Relaxed surfaces of GaCo4Fe (P3m1)

Miller indices refer to the conventional cell with roughly a = 4.0 Å, c = 4.9 Å. A slab's termination, or an adsorbate's site, needn't be the most stable one. Unless it was free, the lattice is the bulk crystal's, which may come from another functional.

A (10-12) slab (20 Co, 5 Fe and 5 Ga atoms, net moment 45.7 μB), relaxed in RPBE with the first 6 atoms held:
30
Lattice="4.0603 0 0 0 8.6314 0 0 0 22.3356" pbc="T T F"
Co 0 2.911 11.149
Co 2.03 4.348 11.147
Fe 0 0.047 11.167
Co 2.03 1.499 11.187
Ga 0 5.809 11.179
Co 2.03 7.254 11.188
Ga 0 2.886 6.88
Fe 0 5.789 7.097
Co 0 0.035 7.188
Co 2.03 1.439 7.17
Co 2.03 4.35 7.192
Co 2.03 7.241 7.189
Co 0 1.527 9.137
Fe 2.03 2.903 9.12
Co 0 4.352 9.111
Co 2.03 5.772 9.082
Co 0 7.193 9.103
Ga 2.03 0.053 9.178
Co 2.03 0.06 13.209
Co 0 1.455 13.212
Ga 2.03 2.943 13.202
Co 0 4.391 13.244
Fe 2.03 5.817 13.2
Co 0 7.299 13.229
Co 2.03 7.205 15.131
Co 2.03 1.466 15.151
Fe 0 2.949 15.202
Co 2.03 4.449 15.182
Co 0 5.837 15.182
Ga 0 0.039 15.487

A (10-12) slab with C added as an adsorbate (1 C, 40 Co, 10 Fe and 10 Ga atoms, net moment 89.2 μB), relaxed in RPBE with the first 36 atoms held:
61
Lattice="8.1207 0 0 0 8.6314 0 0 0 22.3356" pbc="T T F"
Ga 0 2.886 5.63
Ga 4.06 2.886 5.63
Fe 0 5.789 5.847
Fe 4.06 5.789 5.847
Co 0 0.035 5.938
Co 4.06 0.035 5.938
Co 2.03 1.439 5.92
Co 6.09 1.439 5.92
Co 2.03 4.35 5.942
Co 6.09 4.35 5.942
Co 2.03 7.241 5.939
Co 6.09 7.241 5.939
Co 2.03 5.772 7.832
Co 6.09 5.772 7.832
Ga 2.03 0.053 7.928
Ga 6.09 0.053 7.928
Co 0 1.527 7.887
Co 4.06 1.527 7.887
Fe 2.03 2.903 7.87
Fe 6.09 2.903 7.87
Co 0 4.352 7.861
Co 4.06 4.352 7.861
Co 0 7.193 7.853
Co 4.06 7.193 7.853
Fe 0 0.047 9.917
Fe 4.06 0.047 9.917
Co 2.03 1.499 9.937
Co 6.09 1.499 9.937
Co 0 2.911 9.899
Co 4.06 2.911 9.899
Co 2.03 4.348 9.897
Co 6.09 4.348 9.897
Ga 0 5.809 9.929
Ga 4.06 5.809 9.929
Co 2.03 7.254 9.938
Co 6.09 7.254 9.938
Co 2.033 0.027 11.897
Fe 2.033 5.838 11.914
Co 6.093 0.083 11.953
Co 0.018 1.46 11.984
Co 4.049 1.461 11.984
Ga 2.033 2.933 11.975
Ga 6.094 2.944 11.959
Co 0.016 4.389 12.017
Co 4.05 4.389 12.018
Fe 6.093 5.809 11.955
Co 4.073 7.3 11.971
Co 8.114 7.3 11.971
Co 2.035 7.215 13.845
Co 2.034 1.275 13.926
Co 6.094 1.493 13.909
Co 6.092 4.413 13.945
Co 4.107 5.875 13.932
Co 8.082 5.876 13.93
Co 6.095 7.233 13.866
Fe 0.052 2.952 14.02
Fe 4.017 2.951 14.021
Co 2.035 4.656 13.984
Ga 4.087 0.019 14.252
Ga 8.101 0.018 14.251
C 2.034 2.945 14.531

A (10-12) slab with O added as an adsorbate (40 Co, 10 Fe, 10 Ga and 1 O atoms, net moment 91.4 μB), relaxed in RPBE with the first 36 atoms held:
61
Lattice="8.1207 0 0 0 8.6314 0 0 0 22.3356" pbc="T T F"
Ga 0 2.886 5.63
Ga 4.06 2.886 5.63
Fe 0 5.789 5.847
Fe 4.06 5.789 5.847
Co 0 0.035 5.938
Co 4.06 0.035 5.938
Co 2.03 1.439 5.92
Co 6.09 1.439 5.92
Co 2.03 4.35 5.942
Co 6.09 4.35 5.942
Co 2.03 7.241 5.939
Co 6.09 7.241 5.939
Co 2.03 5.772 7.832
Co 6.09 5.772 7.832
Ga 2.03 0.053 7.928
Ga 6.09 0.053 7.928
Co 0 1.527 7.887
Co 4.06 1.527 7.887
Fe 2.03 2.903 7.87
Fe 6.09 2.903 7.87
Co 0 4.352 7.861
Co 4.06 4.352 7.861
Co 0 7.193 7.853
Co 4.06 7.193 7.853
Fe 0 0.047 9.917
Fe 4.06 0.047 9.917
Co 2.03 1.499 9.937
Co 6.09 1.499 9.937
Co 0 2.911 9.899
Co 4.06 2.911 9.899
Co 2.03 4.348 9.897
Co 6.09 4.348 9.897
Ga 0 5.809 9.929
Ga 4.06 5.809 9.929
Co 2.03 7.254 9.938
Co 6.09 7.254 9.938
Co 2.04 0.063 11.919
Co 6.081 0.063 11.919
Co 0 1.451 11.938
Co 4.06 1.466 11.959
Ga 2.019 2.958 11.968
Ga 6.101 2.958 11.968
Co 0 4.405 11.985
Co 4.06 4.395 12.027
Fe 2.024 5.808 11.971
Fe 6.096 5.808 11.971
Co 0 7.296 11.978
Co 4.06 7.298 11.98
Co 2.041 1.427 13.872
Co 6.08 1.427 13.872
Co 4.06 5.846 13.934
Co 2.047 7.258 13.856
Co 6.074 7.258 13.856
Fe 0 2.81 13.976
Fe 4.06 2.933 13.954
Co 1.999 4.441 14.006
Co 6.122 4.441 14.006
Co 0 6.001 14.016
Ga 0 0.052 14.234
Ga 4.06 0.05 14.276
O 0 4.386 15

A (10-12) slab with O added as an adsorbate (40 Co, 10 Fe, 10 Ga and 1 O atoms, net moment 91 μB), relaxed in RPBE with the first 36 atoms held:
61
Lattice="8.1207 0 0 0 8.6314 0 0 0 22.3356" pbc="T T F"
Ga 0 2.886 5.63
Ga 4.06 2.886 5.63
Fe 0 5.789 5.847
Fe 4.06 5.789 5.847
Co 0 0.035 5.938
Co 4.06 0.035 5.938
Co 2.03 1.439 5.92
Co 6.09 1.439 5.92
Co 2.03 4.35 5.942
Co 6.09 4.35 5.942
Co 2.03 7.241 5.939
Co 6.09 7.241 5.939
Co 2.03 5.772 7.832
Co 6.09 5.772 7.832
Ga 2.03 0.053 7.928
Ga 6.09 0.053 7.928
Co 0 1.527 7.887
Co 4.06 1.527 7.887
Fe 2.03 2.903 7.87
Fe 6.09 2.903 7.87
Co 0 4.352 7.861
Co 4.06 4.352 7.861
Co 0 7.193 7.853
Co 4.06 7.193 7.853
Fe 0 0.047 9.917
Fe 4.06 0.047 9.917
Co 2.03 1.499 9.937
Co 6.09 1.499 9.937
Co 0 2.911 9.899
Co 4.06 2.911 9.899
Co 2.03 4.348 9.897
Co 6.09 4.348 9.897
Ga 0 5.809 9.929
Ga 4.06 5.809 9.929
Co 2.03 7.254 9.938
Co 6.09 7.254 9.938
Co 2.021 0.057 11.919
Co 6.092 0.069 11.943
Ga 6.098 2.942 11.945
Fe 6.094 5.814 11.939
Co 4.056 1.452 11.951
Co 8.118 1.465 11.963
Ga 2.025 2.957 11.97
Co 4.062 4.389 11.996
Co 8.115 4.403 11.996
Fe 2.026 5.816 11.968
Co 4.065 7.3 11.972
Co 8.11 7.279 11.994
Co 2.064 1.401 13.863
Co 6.137 1.467 13.883
Fe 4.092 2.914 13.941
Co 6.028 4.444 13.917
Co 4.074 5.864 13.928
Co 6.142 7.204 13.852
Co 2.062 7.273 13.858
Fe 0.032 2.933 14.034
Co 2.158 4.441 13.986
Co 0.015 5.853 14.037
Ga 0.013 0.044 14.243
Ga 4.124 0.039 14.243
O 0.633 4.381 15.095

A (10-12) slab with O added as an adsorbate (40 Co, 10 Fe, 10 Ga and 1 O atoms, net moment 91 μB), relaxed in RPBE with the first 36 atoms held:
61
Lattice="8.1207 0 0 0 8.6314 0 0 0 22.3356" pbc="T T F"
Ga 0 0.039 5.599
Ga 4.06 0.039 5.599
Co 2.03 1.466 5.934
Co 6.09 1.466 5.934
Fe 0 2.949 5.883
Fe 4.06 2.949 5.883
Co 2.03 4.449 5.904
Co 6.09 4.449 5.904
Co 0 5.837 5.903
Co 4.06 5.837 5.903
Co 2.03 7.205 5.955
Co 6.09 7.205 5.955
Co 0 4.391 7.842
Co 4.06 4.391 7.842
Co 2.03 0.06 7.876
Co 6.09 0.06 7.876
Co 0 1.455 7.874
Co 4.06 1.455 7.874
Ga 2.03 2.943 7.884
Ga 6.09 2.943 7.884
Fe 2.03 5.817 7.886
Fe 6.09 5.817 7.886
Co 0 7.299 7.856
Co 4.06 7.299 7.856
Fe 0 0.047 9.918
Fe 4.06 0.047 9.918
Co 2.03 1.499 9.899
Co 6.09 1.499 9.899
Co 0 2.911 9.937
Co 4.06 2.911 9.937
Co 2.03 4.348 9.938
Co 6.09 4.348 9.938
Ga 0 5.809 9.907
Ga 4.06 5.809 9.907
Co 2.03 7.254 9.897
Co 6.09 7.254 9.897
Ga 2.035 0.038 11.934
Ga 6.098 0.053 11.9
Co 4.062 1.533 11.942
Fe 2.027 2.903 11.935
Fe 6.1 2.905 11.949
Co 0.002 1.5 11.962
Co 4.069 4.349 11.962
Co 0 4.363 11.975
Co 2.027 5.778 12.003
Co 6.108 5.768 11.987
Co 0.003 7.195 11.987
Co 4.068 7.191 11.985
Co 4.071 0.071 13.886
Co 6.125 1.439 13.891
Co 2.055 1.511 13.894
Co 2.056 4.311 13.862
Co 6.126 4.353 13.875
Co 6.018 7.237 13.876
Co 8.118 0.065 14.031
Fe 4.081 5.756 13.982
Co 2.145 7.232 13.951
Fe 0.018 5.796 14.056
Ga 0.005 2.9 14.192
Ga 4.109 2.895 14.211
O 0.64 7.266 15.091

A (10-12) slab (40 Co, 10 Fe and 10 Ga atoms, net moment 90.9 μB), relaxed in RPBE with the first 36 atoms held:
60
Lattice="8.1207 0 0 0 8.6314 0 0 0 22.3356" pbc="T T F"
Ga 0 2.886 5.63
Ga 4.06 2.886 5.63
Fe 0 5.789 5.847
Fe 4.06 5.789 5.847
Co 0 0.035 5.938
Co 4.06 0.035 5.938
Co 2.03 1.439 5.92
Co 6.09 1.439 5.92
Co 2.03 4.35 5.942
Co 6.09 4.35 5.942
Co 2.03 7.241 5.939
Co 6.09 7.241 5.939
Co 2.03 5.772 7.832
Co 6.09 5.772 7.832
Ga 2.03 0.053 7.928
Ga 6.09 0.053 7.928
Co 0 1.527 7.887
Co 4.06 1.527 7.887
Fe 2.03 2.903 7.87
Fe 6.09 2.903 7.87
Co 0 4.352 7.861
Co 4.06 4.352 7.861
Co 0 7.193 7.853
Co 4.06 7.193 7.853
Fe 0 0.047 9.917
Fe 4.06 0.047 9.917
Co 2.03 1.499 9.937
Co 6.09 1.499 9.937
Co 0 2.911 9.899
Co 4.06 2.911 9.899
Co 2.03 4.348 9.897
Co 6.09 4.348 9.897
Ga 0 5.809 9.929
Ga 4.06 5.809 9.929
Co 2.03 7.254 9.938
Co 6.09 7.254 9.938
Fe 2.028 5.817 11.95
Fe 6.09 5.817 11.95
Co 2.029 0.062 11.953
Co 6.088 0.063 11.953
Co 4.058 1.455 11.961
Co 8.12 1.455 11.962
Ga 2.029 2.941 11.95
Ga 6.09 2.941 11.951
Co 4.059 4.39 11.995
Co 8.12 4.389 11.994
Co 4.06 7.299 11.98
Co 8.118 7.302 11.979
Co 2.027 1.468 13.899
Co 6.089 1.463 13.901
Co 2.027 4.444 13.928
Co 6.089 4.447 13.931
Co 4.057 5.837 13.935
Co 8.12 5.836 13.928
Co 2.029 7.207 13.876
Co 6.088 7.207 13.877
Fe 4.057 2.946 13.957
Fe 8.116 2.945 13.955
Ga 4.059 0.042 14.243
Ga 8.119 0.041 14.248
